Relaxed surfaces of Ag5Ga6O12 (P-3m1)

Miller indices refer to the conventional cell with roughly a = 5.9 Å, c = 18.5 Å. A slab's termination, or an adsorbate's site, needn't be the most stable one. Unless it was free, the lattice is the bulk crystal's, which may come from another functional.

A (10-11) slab (30 Ag, 36 Ga and 72 O atoms), relaxed in r2SCAN with the first 46 atoms held:
138
Lattice="5.9456 0 0 2.9728 19.1671 0 0 0 27.928" pbc="T T F"
O 1.477 2.331 12.16
O 4.469 2.331 12.16
O 1.515 8.73 12.174
O 4.43 8.73 12.174
O 4.474 15.1 12.16
O 7.417 15.1 12.16
Ga 5.946 1.113 12.705
Ga 2.973 1.156 12.745
Ag 1.491 4.321 12.706
Ag 4.454 4.321 12.706
Ga 2.973 7.509 12.707
Ga 5.946 7.509 12.707
Ag 4.454 10.697 12.708
Ag 7.437 10.697 12.708
Ga 2.973 13.862 12.669
Ga 5.946 13.904 12.709
Ag 4.459 17.092 12.707
Ag 7.432 17.092 12.707
O 1.515 6.287 13.24
O 4.43 6.287 13.24
O 4.469 12.686 13.254
O 7.422 12.686 13.254
O 4.445 19.084 13.254
O 7.447 19.084 13.254
O 2.973 1.61 14.626
O 5.946 1.644 14.624
O 5.946 7.937 14.609
O 2.973 8.052 14.606
O 2.973 14.373 14.622
O 5.946 14.416 14.616
Ga 1.51 0.475 15.186
Ga 4.436 0.475 15.186
Ag 5.946 3.627 15.194
Ga 1.486 6.817 15.187
Ga 4.459 6.817 15.187
Ag 2.973 10.007 15.18
Ga 4.483 13.159 15.188
Ga 7.408 13.159 15.188
Ag 2.973 16.401 15.187
Ag 5.946 16.401 15.187
O 5.946 12.024 15.748
O 5.946 5.582 15.768
O 2.973 5.697 15.765
O 2.973 11.99 15.75
O 2.973 18.428 15.752
O 5.946 18.386 15.758
O 1.49 3.785 7.229
O 4.456 3.785 7.229
O 4.456 10.159 7.221
O 7.435 10.159 7.221
O 4.463 16.533 7.205
O 7.428 16.533 7.205
Ag 1.478 5.79 7.728
Ag 4.468 5.79 7.728
Ag 4.453 12.155 7.73
Ag 7.438 12.155 7.73
Ag 4.464 18.564 7.693
Ag 7.428 18.564 7.693
Ga 2.973 2.757 7.825
Ga 5.946 9.136 7.821
Ga 2.973 15.534 7.823
Ga 5.946 15.529 7.842
Ga 5.946 2.816 7.897
Ga 2.973 9.179 7.91
O 1.469 7.81 8.147
O 4.476 7.81 8.147
O 1.496 1.432 8.17
O 4.449 1.432 8.17
O 4.456 14.192 8.183
O 7.435 14.192 8.183
O 2.973 3.057 9.729
O 5.946 9.46 9.709
O 2.973 15.826 9.715
O 5.946 15.796 9.74
O 5.946 3.05 9.762
O 2.973 9.384 9.767
Ga 1.465 1.877 10.224
Ga 4.481 1.877 10.224
Ga 1.48 8.217 10.24
Ga 4.466 8.217 10.24
Ag 5.946 11.43 10.241
Ga 4.431 14.553 10.225
Ga 7.46 14.553 10.225
Ag 2.973 17.825 10.229
Ag 5.946 17.832 10.238
Ag 2.973 5.047 10.252
O 5.946 0.638 10.766
O 2.973 0.679 10.757
O 2.973 7.005 10.779
O 5.946 7.082 10.768
O 2.973 13.413 10.755
O 5.946 13.412 10.76
O 1.493 0.937 17.138
O 4.452 0.937 17.138
O 1.473 7.345 17.14
O 4.473 7.345 17.14
O 4.459 13.7 17.131
O 7.432 13.7 17.131
Ag 1.489 2.932 17.648
Ag 4.457 2.932 17.648
Ga 5.946 12.466 17.631
Ga 2.973 6.131 17.67
Ga 5.946 6.142 17.672
Ag 1.485 9.317 17.654
Ag 4.46 9.317 17.654
Ga 2.973 12.543 17.692
Ag 4.463 15.683 17.65
Ag 7.428 15.683 17.65
Ga 2.973 18.939 17.709
Ga 5.946 18.9 17.673
O 4.47 17.68 18.145
O 7.421 17.68 18.145
O 1.457 4.909 18.168
O 4.488 4.909 18.168
O 4.447 11.312 18.202
O 7.444 11.312 18.202
O 2.973 0.177 19.647
O 5.946 6.711 19.553
O 2.973 13.072 19.588
O 5.946 0.117 19.651
O 2.973 6.507 19.659
O 5.946 12.966 19.738
Ag 5.946 8.676 20.02
Ag 2.973 2.209 20.097
Ga 1.524 5.289 20.093
Ga 4.421 5.289 20.093
Ga 4.448 11.649 20.134
Ga 7.443 11.649 20.134
Ga 4.432 18.04 20.058
Ga 7.46 18.04 20.058
Ag 2.973 15.03 20.151
Ag 5.946 15.007 20.199
O 2.973 4.163 20.649
O 5.946 10.619 20.666
O 2.973 16.987 20.725
O 5.946 17.035 20.662
O 5.946 4.609 20.854
O 2.973 10.889 20.887

A (10-12) slab (30 Ag, 36 Ga and 72 O atoms), relaxed in r2SCAN with the first 50 atoms held:
138
Lattice="5.9456 0 0 0 21.1404 0 0 0 27.6661" pbc="T T F"
O 1.501 16.678 11.472
O 4.445 16.678 11.472
O 0 11.82 11.701
O 2.973 11.777 11.697
Ga 1.463 10.464 11.963
Ga 4.483 10.464 11.963
Ag 1.481 21.087 11.973
Ag 4.464 21.087 11.973
O 0 9.229 12.241
O 2.973 9.196 12.235
O 1.458 4.358 12.49
O 4.488 4.358 12.49
Ga 0 3.045 12.722
Ga 2.973 3.045 12.722
Ag 0 13.616 12.722
Ag 2.973 13.616 12.722
O 1.458 1.733 12.954
O 4.488 1.733 12.954
O 0 18.002 13.203
O 2.973 18.035 13.209
Ag 1.481 6.144 13.471
Ag 4.464 6.144 13.471
Ga 1.463 16.767 13.482
Ga 4.483 16.767 13.482
O 0 15.411 13.743
O 2.973 15.454 13.747
O 1.501 10.553 13.972
O 4.445 10.553 13.972
Ga 0 9.23 14.175
Ga 2.973 9.262 14.224
Ag 2.973 19.829 14.229
O 1.496 7.95 14.469
O 4.45 7.95 14.469
O 2.973 3.016 14.671
O 0 3.128 14.695
Ga 1.486 1.791 14.971
Ga 4.459 1.791 14.971
Ag 1.486 12.361 14.971
Ag 4.459 12.361 14.971
O 2.973 0.455 15.246
O 0 0.566 15.27
O 1.477 16.773 15.472
O 4.469 16.773 15.472
Ag 0 4.894 15.712
Ga 0 15.461 15.717
Ga 2.973 15.493 15.766
O 1.472 14.169 15.969
O 4.474 14.169 15.969
O 0 9.269 16.194
O 2.973 9.312 16.198
O 2.973 14.341 7.272
O 0 14.355 7.304
Ga 1.487 13.144 7.632
Ga 4.459 13.144 7.632
O 0 11.877 7.716
O 2.973 11.87 7.722
O 1.481 6.798 7.955
O 4.465 6.798 7.955
Ag 1.62 2.163 8.108
Ag 4.326 2.163 8.108
Ag 0 16.195 8.184
Ag 2.973 16.158 8.189
Ga 2.973 5.667 8.323
O 1.509 4.303 8.373
O 4.437 4.303 8.373
Ga 0 5.68 8.403
O 2.973 20.517 8.541
O 0 20.56 8.672
Ag 1.476 8.617 8.923
Ag 4.47 8.617 8.923
Ga 1.516 19.438 9.042
Ga 4.43 19.438 9.042
O 0 18.073 9.107
O 2.973 18 9.164
O 1.489 13.051 9.589
O 4.457 13.051 9.589
Ga 0 11.731 9.67
Ga 2.973 11.719 9.673
Ag 0 1.074 9.9
O 1.481 10.432 9.942
O 4.465 10.432 9.942
O 0 5.524 10.277
O 2.973 5.62 10.252
Ga 1.49 4.304 10.491
Ga 4.456 4.304 10.491
Ag 1.488 14.871 10.503
Ag 4.458 14.871 10.503
O 0 2.955 10.732
O 2.973 3.052 10.721
O 1.495 19.273 10.973
O 4.451 19.273 10.973
Ag 2.973 7.416 11.23
Ga 2.973 17.955 11.197
Ga 0 18.001 11.269
Ga 1.507 7.973 16.455
Ga 4.438 7.973 16.455
Ag 1.482 18.578 16.463
Ag 4.464 18.578 16.463
O 0 6.709 16.704
O 2.973 6.73 16.674
O 1.501 1.872 17.005
O 4.444 1.872 17.005
Ga 0 0.563 17.226
Ga 2.973 0.567 17.232
Ag 0 11.098 17.175
Ag 2.973 11.102 17.188
O 1.51 20.389 17.423
O 4.436 20.389 17.423
O 0 15.531 17.72
O 2.973 15.505 17.698
Ag 1.467 3.705 17.942
Ag 4.478 3.705 17.942
Ga 1.513 14.29 18.03
Ga 4.432 14.29 18.03
O 0 12.926 18.093
O 2.973 12.894 18.115
Ga 2.973 6.576 18.547
Ga 0 6.612 18.629
O 1.475 7.972 18.562
O 4.47 7.972 18.562
Ag 0 17.338 18.73
O 1.487 5.479 19.02
O 4.459 5.479 19.02
O 2.973 0.635 19.207
O 0 0.467 19.255
Ga 1.459 20.316 19.385
Ga 4.486 20.316 19.385
Ag 1.483 9.822 19.514
Ag 4.463 9.822 19.514
O 0 19.114 19.697
Ag 2.973 2.592 19.929
Ga 0 12.837 20.045
O 1.484 14.093 19.976
O 4.461 14.093 19.976
O 2.973 19.437 19.954
Ga 2.973 12.835 20.065
O 1.485 11.633 20.419
O 4.461 11.633 20.419
